Relaxed structures: amorphous SiO2/HfO2 with an oxide layer of 75% U and 25% Nd

Each slab has the added oxide between SiO2 below and HfO2 above. Learned potentials melted, quenched and relaxed it. DFT then relaxed only its middle, for up to 12 steps.

A slab (Hf24Nd2O117Si24U6), relaxed in r2SCAN:
173
Lattice="10.5 0 0 0 10.5 0 0 0 30" pbc="T T F"
O 6.755 5.609 5.307
O 3.919 6.022 5.298
O 9.316 6.219 5.315
O 10.026 8.776 5.314
O 8.464 3.611 5.482
O 1.366 6.71 5.48
O 8.96 0.891 5.696
Si 8.218 5.173 5.881
Si 10.4 7.28 5.882
O 2.693 2.35 5.994
O 5.055 3.831 6.048
Si 5.292 5.45 5.981
O 0.951 0.298 6.162
Si 9.948 10.167 6.164
Si 2.692 6.386 6.332
Si 8.991 2.382 6.401
O 4.995 1.237 6.689
Si 4.161 2.634 6.666
O 0.071 2.704 6.673
Si 1.38 1.749 6.76
O 3.12 7.67 7.226
O 5.401 6.365 7.348
O 5.299 9.043 7.3
O 2.547 5.173 7.425
O 8.339 5.241 7.5
O 10.437 7.407 7.513
O 9.418 9.768 7.662
Si 5.199 0.071 7.815
O 8.08 2.36 7.755
Si 4.609 7.704 7.883
O 3.86 3.095 8.188
O 1.715 1.569 8.323
O 6.625 0.3 8.523
Si 9.597 8.398 8.512
O 3.906 0.121 8.793
Si 3.162 4.442 8.753
O 8.208 7.57 8.781
Si 8.342 5.941 8.941
Si 7.482 1.592 9.064
Si 2.467 0.558 9.303
O 4.139 5.446 9.516
O 4.549 7.886 9.502
O 1.77 9.649 9.477
O 6.665 2.81 9.741
O 9.702 5.517 9.689
O 7.037 5.431 9.778
O 2.071 7.076 9.999
O 10.215 8.427 9.997
O 2.332 3.895 10.055
O 8.42 1.072 10.291
Si 3.671 6.776 10.298
Si 1.268 8.439 10.394
O 0.032 3.124 10.523
O 2.314 1.331 10.74
Si 6.964 4.098 10.696
Si 1.555 2.807 10.967
Si 9.915 4.574 10.99
O 8.411 4.157 11.493
O 5.738 3.941 11.743
Si 8.304 0.978 11.93
O 3.752 6.68 11.889
O 0.471 5.353 11.966
O 1.554 8.657 11.97
O 7.727 10.024 12.336
O 9.757 1.314 12.558
O 7.198 1.975 12.643
O 1.482 2.749 12.599
Si 5.737 2.706 12.83
O 4.676 1.498 12.866
U 1.948 6.574 13.067
Nd 2.932 10.449 13.063
O 5.028 9.222 13.193
Si 0.285 2.081 13.564
O 2.974 5.153 14.055
U 6.468 9.949 14.065
O 5.598 3.58 14.212
O 1.135 0.901 14.332
O 0.33 6.738 14.322
O 2.741 7.891 14.252
O 7.184 7.792 14.367
O 10.077 3.111 14.561
O 7.777 0.236 14.95
O 3.433 10.388 15.315
O 2.886 2.693 15.619
U 4.353 4.385 15.626
Si 10.288 6.769 15.847
O 9.102 5.621 16.009
O 9.366 8.104 16.082
U 7.429 7.356 16.241
O 6.129 9.054 16.324
U 2.133 1.067 16.37
Hf 9.527 3.625 16.448
O 5.966 6.023 16.519
O 3.43 5.638 16.647
Nd 3.209 8.113 16.634
O 5.215 3.03 16.718
O 7.938 2.751 16.877
O 0.963 6.51 16.883
O 0.596 2.417 17.012
O 1.347 9.82 16.971
O 4.127 9.921 17.792
O 7.38 0.678 18.344
Hf 6.503 2.792 18.333
O 7.434 7.602 18.328
O 10.007 4.323 18.542
O 2.297 1.213 18.568
O 7.419 4.637 18.606
U 5.891 9.827 18.61
O 4.809 7.715 18.713
O 2.14 7.908 18.693
O 2.026 4.381 18.813
O 4.937 4.363 18.908
O 10.131 7.933 18.878
O 10.172 0.849 18.95
O 5.122 1.273 18.962
Hf 0.929 6.143 19.003
Hf 0.849 2.694 19.141
Hf 6.028 6.051 19.13
Hf 0.817 9.61 19.083
O 7.577 2.595 20.131
Hf 8.644 0.839 20.222
Hf 8.675 4.416 20.222
O 7.478 9.55 20.189
Hf 3.543 1.058 20.302
Hf 3.466 4.352 20.315
Hf 3.447 7.93 20.295
Hf 8.69 7.867 20.27
O 2.275 9.749 20.431
O 2.303 6.213 20.501
O 2.228 2.628 20.624
O 10.059 6.06 20.627
O 7.499 6.204 20.555
O 4.804 9.683 20.613
O 10.01 2.746 20.724
O 4.791 6.188 20.767
O 9.979 9.612 20.768
O 4.695 2.701 20.872
O 3.616 0.915 22.402
O 8.867 0.92 22.4
O 3.62 4.416 22.402
O 8.87 4.421 22.401
O 3.622 7.921 22.405
O 8.873 7.914 22.403
O 0.891 0.915 22.596
O 6.141 0.916 22.599
O 0.895 4.416 22.598
O 6.145 4.417 22.596
O 0.9 7.915 22.596
O 6.147 7.914 22.598
Hf 5.027 2.667 22.886
Hf 10.277 2.666 22.883
Hf 5.031 6.165 22.887
Hf 10.279 6.167 22.887
Hf 5.028 9.665 22.887
Hf 10.28 9.664 22.883
Hf 2.362 0.914 23.985
Hf 7.612 0.916 23.984
Hf 2.363 4.413 23.986
Hf 7.614 4.416 23.986
Hf 2.366 7.914 23.988
Hf 7.616 7.915 23.986
O 1.213 2.663 24.412
O 3.654 2.665 24.355
O 6.464 2.668 24.413
O 8.904 2.668 24.352
O 1.216 6.166 24.416
O 3.657 6.163 24.356
O 6.467 6.165 24.415
O 8.908 6.166 24.358
O 1.215 9.664 24.412
O 3.657 9.667 24.36
O 6.466 9.664 24.413
O 8.906 9.668 24.351

A slab (Hf24Nd2O117Si24U6), relaxed in r2SCAN:
173
Lattice="10.5 0 0 0 10.5 0 0 0 30" pbc="T T F"
O 10.09 9.16 5.122
O 9.346 1.275 5.206
O 10.116 6.56 5.191
O 9.196 4.045 5.337
O 2.081 8.043 5.431
Si 0.441 7.893 5.703
O 7.469 5.895 5.872
Si 9.2 10.285 5.897
Si 9.087 5.543 5.982
O 4.703 9.292 6.021
O 7.614 9.796 5.994
Si 9.341 2.633 6.126
O 5.853 1.203 6.188
O 4.55 5.86 6.178
Si 3.198 8.731 6.503
Si 6.062 10.117 6.533
O 5.995 3.833 6.649
Si 6.083 5.442 6.645
O 0.166 2.857 7.029
Si 6.465 2.39 7.131
O 8.076 2.392 7.106
O 2.293 9.936 7.097
O 0.282 7.858 7.344
O 10.027 10.475 7.303
O 1.754 5.787 7.446
Si 3.392 6.002 7.379
O 9.614 5.577 7.559
O 3.493 7.612 7.656
Si 1.002 10.329 7.997
O 6.267 6.156 8.088
O 6.15 9.936 8.149
Si 0.398 6.431 8.155
O 3.85 4.76 8.349
O 1.461 1.271 8.578
O 6.029 2.026 8.649
Si 0.568 2.601 8.571
O 1.413 3.859 9.111
Si 6.47 0.586 9.272
O 0.997 9.367 9.318
O 9.782 2.46 9.555
Si 2.91 4.195 9.56
O 8.028 0.552 9.686
Si 6.218 6.592 9.66
O 0.54 6.758 9.701
O 5.352 7.956 9.93
O 7.741 6.825 10.181
O 3.537 2.928 10.339
Si 0.632 8.249 10.396
O 5.521 0.135 10.495
Si 9.14 1.367 10.581
O 2.931 5.406 10.66
O 5.547 5.556 10.749
O 9.651 8.447 11
Si 5.548 9.128 11.052
O 10.33 0.499 11.294
Si 8.238 7.786 11.395
O 1.806 8.123 11.533
Si 4.207 5.437 11.652
O 7.038 8.875 11.66
Si 3.228 2.816 11.95
O 8.429 1.836 11.97
O 4.299 9.06 12.101
O 3.619 1.294 12.362
O 1.767 3.315 12.363
O 4.307 4.048 12.546
Si 3.073 8.082 12.529
O 3.851 6.636 12.712
O 8.452 7.069 12.827
Hf 9.621 0.708 13.173
O 1.17 0.895 13.826
O 9.171 9.404 13.87
O 2.599 8.605 14.004
U 3.056 0.513 14.245
O 6.221 2.414 14.158
Si 8.396 8.003 14.19
Nd 0.935 3.481 14.431
O 3.282 2.54 14.512
O 9.47 2.153 14.59
O 6.899 8.207 14.68
U 5.319 3.725 14.937
O 6.716 5.334 14.934
O 1.472 5.971 14.973
O 4.748 10.416 15.059
O 9.275 7.137 15.304
Nd 5.144 7.463 15.719
U 1.07 7.603 15.72
O 4.274 5.002 15.926
O 9.524 4.341 16.124
O 2.504 0.49 16.305
O 0.459 9.183 16.323
O 7.351 0.741 16.362
Hf 8.732 2.072 16.528
O 1.934 3.532 16.505
U 8.103 5.49 16.627
O 4.525 2.499 16.68
O 7.103 3.523 16.767
O 2.977 7.952 16.89
Hf 5.507 0.461 16.96
O 0.008 1.246 16.963
O 6.605 6.456 17.301
O 5.892 8.988 17.383
Si 1.444 0.837 17.477
O 0.297 7.033 17.663
U 3.297 3.698 17.799
O 2.068 1.94 18.52
O 5.811 1.635 18.596
O 8.555 2.045 18.632
O 2.143 5.039 18.603
O 1.482 10.088 18.627
O 4.234 10.427 18.598
O 8.335 4.735 18.669
O 8.563 7.27 18.753
Hf 3.336 8.672 18.78
O 5.075 4.349 18.851
O 8.602 9.73 18.891
Hf 6.964 3.175 19.127
Hf 6.845 8.379 19.112
U 10.329 8.458 19.068
O 4.78 7.428 19.348
O 1.85 7.633 19.671
Hf 8.764 0.819 20.297
Hf 5.084 0.755 20.361
Hf 1.87 0.908 20.425
Hf 1.452 5.745 20.414
Hf 5.176 5.725 20.395
Hf 8.607 5.804 20.362
O 0.015 1.645 20.541
O 6.891 6.943 20.566
O 10.215 7.044 20.621
O 6.593 9.695 20.615
O 6.988 1.842 20.72
O 3.522 1.97 20.673
O 10.319 9.627 20.749
O 6.857 4.472 20.806
O 10.347 4.581 20.8
O 3.308 9.79 20.796
O 3.329 5.002 20.891
O 1.598 0.426 22.482
O 5.11 0.421 22.486
O 8.61 0.425 22.484
O 1.593 5.674 22.479
O 5.109 5.671 22.481
O 8.597 5.676 22.482
O 5.101 3.145 22.671
O 8.599 3.149 22.675
O 1.599 3.15 22.673
O 1.604 8.4 22.669
O 5.106 8.398 22.674
O 8.605 8.399 22.679
Hf 3.35 4.264 22.96
Hf 6.85 4.268 22.965
Hf 10.348 4.269 22.963
Hf 3.355 9.517 22.966
Hf 6.857 9.516 22.968
Hf 10.354 9.521 22.966
Hf 1.599 1.683 24.064
Hf 5.102 1.683 24.066
Hf 8.602 1.683 24.065
Hf 1.601 6.934 24.059
Hf 5.104 6.93 24.063
Hf 8.603 6.931 24.067
O 3.352 0.392 24.433
O 6.858 0.393 24.437
O 10.355 0.392 24.44
O 3.351 5.641 24.425
O 6.852 5.641 24.439
O 10.348 5.642 24.435
O 3.351 2.833 24.491
O 6.848 2.834 24.494
O 10.349 2.835 24.492
O 3.352 8.081 24.491
O 6.852 8.083 24.496
O 10.357 8.084 24.492

A slab (Hf24Nd2O117Si24U6), relaxed in r2SCAN:
173
Lattice="10.5 0 0 0 10.5 0 0 0 30" pbc="T T F"
O 8.869 8.301 5.117
O 10.175 5.834 5.238
O 0.759 0.532 5.374
O 0.396 3.266 5.42
O 6.502 7.397 5.364
O 6.655 10.052 5.367
O 6.299 2.237 5.503
O 8.28 4 5.518
O 0.887 8.255 5.678
Si 10.03 7.358 5.804
Si 7.415 8.677 5.761
Si 9.808 4.388 5.912
O 5.803 4.938 5.916
Si 6.811 3.659 6.11
Si 0.844 1.93 6.224
Si 6.358 0.833 6.348
Si 0.954 9.727 6.36
Si 6.037 6.415 6.559
O 2.39 1.992 6.787
O 2.43 9.941 7.028
O 4.859 0.7 7.064
O 7.738 0.859 7.246
O 4.779 7.23 7.201
O 10.222 1.77 7.424
O 9.678 7.114 7.368
O 7.6 8.695 7.403
O 10.159 9.803 7.382
Si 3.263 0.778 7.498
O 9.866 4.404 7.527
O 6.827 3.411 7.706
O 7.197 6.24 7.718
Si 9.21 0.554 7.893
Si 8.287 7.394 8.136
O 2.878 5.903 8.268
O 4.265 3.652 8.525
Si 3.914 7.117 8.544
O 1.625 3.743 8.947
Si 5.823 3.437 8.963
Si 0.053 4.217 9.006
O 2.861 8.273 9.01
O 3.125 0.872 9.095
Si 3.024 4.509 9.093
O 9.254 0.587 9.504
O 8.425 7.673 9.688
O 5.928 2.092 9.848
O 0.045 5.593 9.849
O 4.913 6.96 9.828
O 9.825 3.087 9.935
O 6.184 4.69 9.921
O 0.321 8.804 10.082
Si 1.902 8.409 10.329
Si 10.062 1.595 10.507
Si 2.68 0.715 10.645
O 3.601 4.852 10.604
Si 5.065 5.59 10.674
O 1.151 1.342 10.793
Si 9.439 8.285 10.796
O 2.556 9.671 11.114
O 1.852 7.016 11.162
Si 5.502 1.816 11.397
Si 0.515 6.049 11.376
O 3.931 1.365 11.473
O 8.57 9.401 11.574
O 9.844 7.117 11.832
O 6.575 0.698 11.904
O 9.201 1.431 11.922
O 5.681 5.825 12.165
Si 8.082 0.246 12.319
O 5.643 3.169 12.272
O 0.692 4.831 12.357
O 7.99 4.427 12.629
Si 6.436 4.458 12.866
Nd 9.81 3.536 13.585
O 8.03 10.367 13.892
Nd 6.156 7.512 14.141
O 2.494 0.438 14.336
O 6.072 4.811 14.426
O 5.26 9.447 14.396
O 10.072 1.426 14.729
O 4.597 2.324 14.696
O 7.609 2.652 14.896
O 4.155 6.853 15.046
O 8.243 6.92 15.064
Hf 4.299 0.377 15.219
O 9.909 4.942 15.439
O 1.524 3.036 15.59
Hf 1.323 1.067 15.716
U 8.343 0.715 15.797
U 5.909 3.205 15.907
O 6.042 1.134 16.357
O 6.227 6.843 16.585
Hf 1.087 4.585 16.66
U 8.591 6.084 16.707
O 3.037 0.277 16.847
O 8.147 9.359 16.772
O 0.02 10.387 16.842
O 4.389 4.143 16.854
O 2.427 6.058 16.905
U 4.361 6.444 16.923
O 10.208 7.516 16.913
O 8.588 1.796 17.239
O 6.998 4.337 17.49
O 9.901 4.954 17.868
O 4.082 8.345 17.952
U 9.692 8.969 18.168
O 1.578 3.689 18.344
O 8.315 7.2 18.511
U 3.047 9.815 18.859
O 1.342 8.662 18.959
O 1.697 0.774 19.101
O 4.753 5.814 19.107
O 4.748 0.335 19.157
O 8.762 10.327 19.24
Hf 6.495 4.298 19.539
O 1.453 5.934 19.462
Hf 3.003 4.5 19.651
Hf 10.421 4.4 19.784
O 8.379 4.955 19.871
O 4.596 3.271 19.979
O 6.973 2.475 20.118
O 9.89 2.53 20.237
O 9.912 8.038 20.462
Hf 8.448 1.147 20.739
Hf 8.291 6.84 20.737
O 6.633 7.944 20.673
O 3.231 8.273 20.683
Hf 5.078 1.449 20.774
O 1.727 3.494 20.795
Hf 1.311 7.311 20.808
Hf 1.249 1.575 20.875
Hf 4.89 7.057 20.878
O 3.163 0.673 21.268
O 6.398 5.478 21.265
O 3.248 5.679 21.328
O 6.659 0.327 21.37
O 10.228 0.319 21.402
O 10.262 5.69 21.367
O 1.399 1.592 22.959
O 4.902 1.587 22.959
O 8.407 1.591 22.963
O 1.403 6.842 22.971
O 4.905 6.838 22.968
O 8.41 6.84 22.967
O 1.406 4.315 23.167
O 4.902 4.311 23.157
O 8.407 4.314 23.162
O 1.407 9.562 23.159
O 4.908 9.56 23.153
O 8.411 9.563 23.157
Hf 3.157 0.177 23.439
Hf 6.659 0.178 23.442
Hf 10.158 0.182 23.445
Hf 6.655 5.428 23.448
Hf 3.155 5.429 23.454
Hf 10.157 5.431 23.455
Hf 1.404 2.84 24.549
Hf 4.903 2.84 24.544
Hf 8.405 2.842 24.549
Hf 4.908 8.094 24.549
Hf 8.409 8.094 24.549
Hf 1.407 8.096 24.554
O 3.153 1.546 24.91
O 6.654 1.547 24.915
O 10.155 1.549 24.92
O 3.157 6.801 24.925
O 6.66 6.798 24.92
O 10.156 6.801 24.929
O 3.156 3.988 24.982
O 6.651 3.988 24.972
O 10.154 3.991 24.981
O 3.16 9.243 24.972
O 6.658 9.24 24.97
O 10.158 9.245 24.977

A slab (Hf24Nd2O117Si24U6), relaxed in r2SCAN:
173
Lattice="10.5 0 0 0 10.5 0 0 0 30" pbc="T T F"
O 4.819 0.511 5.187
O 5.513 8.206 5.339
O 2.461 5.691 5.351
O 10.147 10.12 5.428
O 2.208 0.648 5.515
O 3.628 3.132 5.542
O 5.112 5.533 5.528
O 7.657 6.452 5.492
O 1.726 8.403 5.454
O 7.354 10.024 5.455
O 10.402 6.494 5.721
Si 5.764 9.775 5.783
Si 3.611 1.467 5.864
Si 6.106 6.777 5.931
Si 1.202 9.896 5.934
Si 3.704 4.766 5.954
Si 1.471 6.856 5.989
Si 8.765 9.824 6.272
Si 8.962 6.721 6.463
O 8.879 8.307 6.868
O 5.441 9.821 7.39
O 8.666 0.412 7.462
O 3.866 1.414 7.464
O 6.324 6.992 7.537
O 1.096 9.805 7.538
O 8.414 3.063 7.609
O 3.632 4.993 7.575
O 1.766 6.825 7.598
O 8.94 5.704 7.743
Si 5.03 0.634 8.281
O 6.371 1.542 8.331
Si 7.987 1.631 8.259
Si 3.048 6.274 8.419
Si 8.961 4.293 8.539
O 4.09 7.516 8.618
O 0.04 3.918 8.9
Si 5.632 7.182 8.951
Si 1.02 10.284 9.081
O 0.914 1.409 9.223
O 10.227 9.503 9.687
O 4.609 0.38 9.793
O 8.503 1.541 9.784
O 5.836 5.786 9.803
O 6.319 8.351 9.807
Si 0.771 2.879 9.913
O 8.049 4.296 9.875
O 2.497 5.925 9.898
O 2.28 9.802 9.981
O 2.213 3.436 10.391
Si 7.121 5.308 10.699
Si 3.541 10.316 10.854
O 8.002 6.645 10.954
Si 2.44 4.885 11.131
O 10.282 2.872 11.213
Si 7.121 7.989 11.172
Si 9.698 9.518 11.207
Si 9.046 1.821 11.273
O 8.136 9.187 11.384
O 4.227 9.148 11.736
O 9.819 0.508 11.792
O 3.97 5.076 11.812
O 3.126 0.962 11.938
O 6.674 4.744 12.157
O 0.094 8.616 12.195
O 7.862 2.197 12.296
O 1.495 5.02 12.394
O 6.039 7.625 12.351
Si 5.033 8.984 13.178
U 5.006 5.691 13.399
Si 2.879 0.622 13.52
O 6.457 9.717 13.586
O 1.457 10.407 13.617
Si 0.39 9.221 13.672
O 9.342 3.765 13.856
U 7.555 3.369 14.019
O 4.066 10.158 14.057
O 5.702 3.041 14.221
O 4.452 7.731 14.157
O 9.529 9.89 14.297
O 2.786 1.995 14.382
Nd 1.195 3.973 14.356
O 3.696 4.746 14.565
O 0.85 8.018 14.589
O 6.433 5.65 14.665
O 7.885 1.509 15.284
O 7.892 7.972 15.332
U 7.745 9.882 15.259
O 0.246 5.444 15.712
U 4.064 2.817 16.041
O 7.774 3.963 16.17
O 6.07 9.878 16.243
Hf 0.864 7.116 16.282
O 2.504 9.667 16.252
U 4.032 8.704 16.351
O 2.408 3.593 16.566
Nd 7.634 6.2 16.741
O 2.804 7.097 16.678
O 4.369 1.183 16.995
O 10.168 3.111 16.954
O 5.405 7.429 17.028
O 5.218 3.861 17.295
O 9.445 0.404 17.426
U 8.501 2.262 17.363
O 9.749 7.442 17.473
O 6.911 1.537 18.198
O 4.025 9.157 18.626
O 6.681 5.877 18.848
O 1.339 5.787 18.854
O 6.592 9.093 18.916
O 1.602 2.123 18.954
Hf 0.434 3.854 18.995
O 1.027 9.087 19.014
Hf 5.322 0.362 19.127
O 4.096 5.762 19.055
Hf 0.115 0.516 19.168
Hf 5.223 7.483 19.228
O 9.509 2.4 19.294
O 4.528 2.236 19.376
Hf 5.203 4.113 19.369
O 9.363 5.218 19.381
Hf 10.449 7.258 19.368
O 9.228 10.309 20.255
O 3.75 0.276 20.54
Hf 7.781 5.742 20.549
Hf 2.646 5.768 20.513
O 8.886 7.527 20.515
Hf 2.514 9.196 20.477
Hf 2.821 2.119 20.57
Hf 7.672 9.266 20.593
O 3.724 7.574 20.674
O 1.154 3.985 20.849
O 3.686 4.023 20.788
O 6.334 0.278 20.889
O 1.287 0.46 20.949
O 6.535 4.158 20.873
O 1.219 7.383 20.992
O 6.406 7.38 20.963
O 2.366 2.19 22.622
O 7.619 2.191 22.64
O 2.362 5.689 22.622
O 7.614 5.694 22.639
O 2.368 9.203 22.623
O 7.623 9.2 22.64
O 5.093 2.192 22.832
O 10.337 2.19 22.826
O 5.088 5.694 22.826
O 10.334 5.689 22.823
O 5.094 9.195 22.831
O 10.34 9.192 22.828
Hf 0.954 0.442 23.108
Hf 6.208 0.443 23.125
Hf 0.95 3.94 23.106
Hf 6.204 3.943 23.122
Hf 0.949 7.441 23.105
Hf 6.203 7.443 23.123
Hf 3.613 2.192 24.213
Hf 8.871 2.188 24.223
Hf 3.612 5.692 24.21
Hf 8.868 5.688 24.222
Hf 3.616 9.195 24.211
Hf 8.873 9.19 24.223
O 2.323 0.447 24.584
O 4.763 0.442 24.645
O 7.577 0.443 24.602
O 10.02 0.439 24.643
O 2.319 3.943 24.579
O 4.759 3.945 24.64
O 7.573 3.942 24.596
O 10.016 3.939 24.641
O 2.32 7.444 24.574
O 4.758 7.443 24.642
O 7.574 7.443 24.596
O 10.016 7.437 24.638

A slab (Hf24Nd2O117Si24U6), relaxed in r2SCAN:
173
Lattice="10.5 0 0 0 10.5 0 0 0 30" pbc="T T F"
O 3.032 5.545 5.125
O 3.666 2.724 5.202
O 1.016 7.548 5.159
O 8.821 7.913 5.426
O 10.329 9.98 5.35
O 4.324 0.111 5.586
O 6.169 8.656 5.55
O 1.853 0.997 5.733
O 9.912 2.078 5.846
O 6.963 6.157 5.79
Si 2.386 6.914 5.807
O 3.54 8.05 5.787
Si 10.304 8.427 5.828
Si 3.625 4.202 5.891
Si 3.38 1.358 6.053
Si 7.364 7.682 6.093
Si 4.714 9.126 6.131
Si 0.332 0.782 6.169
O 7.902 3.769 6.278
O 5.187 4.408 6.259
O 10.488 4.592 6.57
Si 6.7 4.818 6.636
Si 9.413 3.357 6.714
O 2.556 3.998 7.115
O 1.871 6.428 7.291
Si 1.29 4.928 7.526
O 10.494 8.426 7.458
O 3.558 1.579 7.66
O 7.48 7.823 7.693
O 4.841 9.188 7.732
O 0.295 0.471 7.772
O 6.757 5.049 8.247
O 9.469 2.91 8.274
Si 10.331 9.633 8.548
O 4.723 3.605 8.874
O 0.918 4.522 9.041
Si 4.135 2.092 9.079
Si 7.639 8.406 9.19
O 8.858 9.506 9.204
Si 5.027 9.882 9.182
O 5.341 0.969 9.284
Si 5.653 4.804 9.405
Si 10.088 3.726 9.552
O 4.691 6.075 9.709
O 0.962 9.323 9.664
O 6.324 9.134 9.779
O 9.105 4.902 10.006
O 3.635 9.674 10.031
O 7.886 7.171 10.185
O 3.145 2.04 10.307
O 2.589 7.287 10.377
Si 2.277 8.877 10.459
O 6.6 4.767 10.735
O 10.337 2.755 10.807
Si 7.96 5.679 10.788
Si 3.895 6.559 11.026
O 4.619 7.776 11.844
O 1.942 9.315 12.015
O 3.768 5.401 12.148
O 0.909 6.753 12.153
Nd 3.13 1.194 12.339
O 8.332 5.899 12.333
Si 10.399 2.745 12.445
O 1.099 1.855 12.944
O 10.376 4.307 12.986
O 8.978 2.18 13.068
O 3.871 3.017 13.324
Si 4.53 8.394 13.312
U 0.872 7.953 13.426
O 4.794 10 13.408
Si 9.203 5.279 13.53
Si 3.827 4.566 13.57
O 6.34 2.088 13.842
O 5.837 7.86 14.166
O 3.142 8.098 14.166
O 7.903 10.232 14.153
O 9.789 6.609 14.316
O 2.507 5.074 14.405
O 8.197 4.485 14.521
O 5.092 4.941 14.645
O 0.313 9.064 14.748
U 7.833 2.409 14.768
U 6.421 9.671 15.06
O 2.358 10.476 15.936
O 9.409 2.423 16.004
O 6.758 0.962 16.244
O 0.109 4.834 16.246
O 1.49 7.193 16.235
O 1.892 2.805 16.343
Hf 2.346 5.319 16.316
Hf 2.991 8.564 16.271
O 4.959 9.314 16.271
O 3.954 6.643 16.397
U 5.628 5.389 16.639
Nd 9.676 7.368 16.571
O 7.175 6.647 16.661
Si 2.184 1.246 16.875
O 6.961 3.804 16.989
O 7.803 9.108 16.981
O 3.973 4.189 17.233
U 0.137 3.332 17.461
O 0.742 1.2 17.714
O 3.515 1.273 17.838
Hf 7.153 0.271 18.094
O 1.497 4.997 18.234
O 3.024 8.72 18.307
O 0.232 8.885 18.3
O 5.452 6.695 18.54
O 8.61 1.579 18.566
O 9.225 4.238 18.703
O 8.912 6.796 18.7
Hf 7.143 7.754 18.655
O 5.942 1.759 18.891
O 5.845 9.45 18.948
Hf 4.165 2.926 19.037
Hf 7.414 3.256 18.971
O 5.655 4.325 19.165
Hf 4.073 10.227 19.315
U 10.162 10.381 19.398
O 2.079 2.982 19.463
O 8.262 9.565 19.499
O 1.892 10.487 19.677
Hf 1.948 8.185 20.05
O 3.284 6.584 20.238
Hf 1.889 5.006 20.265
O 0.61 6.609 20.268
Hf 9.143 5.647 20.388
Hf 5.23 5.867 20.415
O 3.909 1.426 20.484
O 7.108 6.797 20.521
O 10.439 1.401 20.59
O 7.639 4.128 20.774
O 3.816 4.177 20.839
Hf 1.946 1.561 20.899
O 3.629 9.112 20.902
O 0.172 4.202 20.961
O 0.316 9.105 20.962
O 2.013 0.143 22.541
O 5.52 0.145 22.536
O 9.023 0.139 22.545
O 2.009 5.391 22.542
O 5.518 5.39 22.538
O 9.014 5.389 22.541
O 2.013 2.866 22.73
O 5.516 2.869 22.731
O 9.014 2.862 22.731
O 2.017 8.118 22.733
O 5.521 8.12 22.721
O 9.023 8.115 22.733
Hf 0.262 3.985 23.023
Hf 3.764 3.986 23.023
Hf 7.267 3.986 23.025
Hf 0.27 9.238 23.031
Hf 3.77 9.238 23.019
Hf 7.274 9.238 23.02
Hf 2.015 1.401 24.122
Hf 5.517 1.403 24.12
Hf 9.015 1.401 24.126
Hf 9.016 6.65 24.123
Hf 2.014 6.652 24.122
Hf 5.517 6.655 24.115
O 0.27 0.113 24.502
O 3.771 0.113 24.487
O 7.268 0.114 24.489
O 0.264 5.361 24.494
O 3.765 5.366 24.488
O 7.267 5.364 24.494
O 3.77 7.805 24.544
O 7.265 7.805 24.545
O 0.264 2.553 24.551
O 3.764 2.554 24.55
O 7.265 2.555 24.555
O 0.267 7.803 24.558
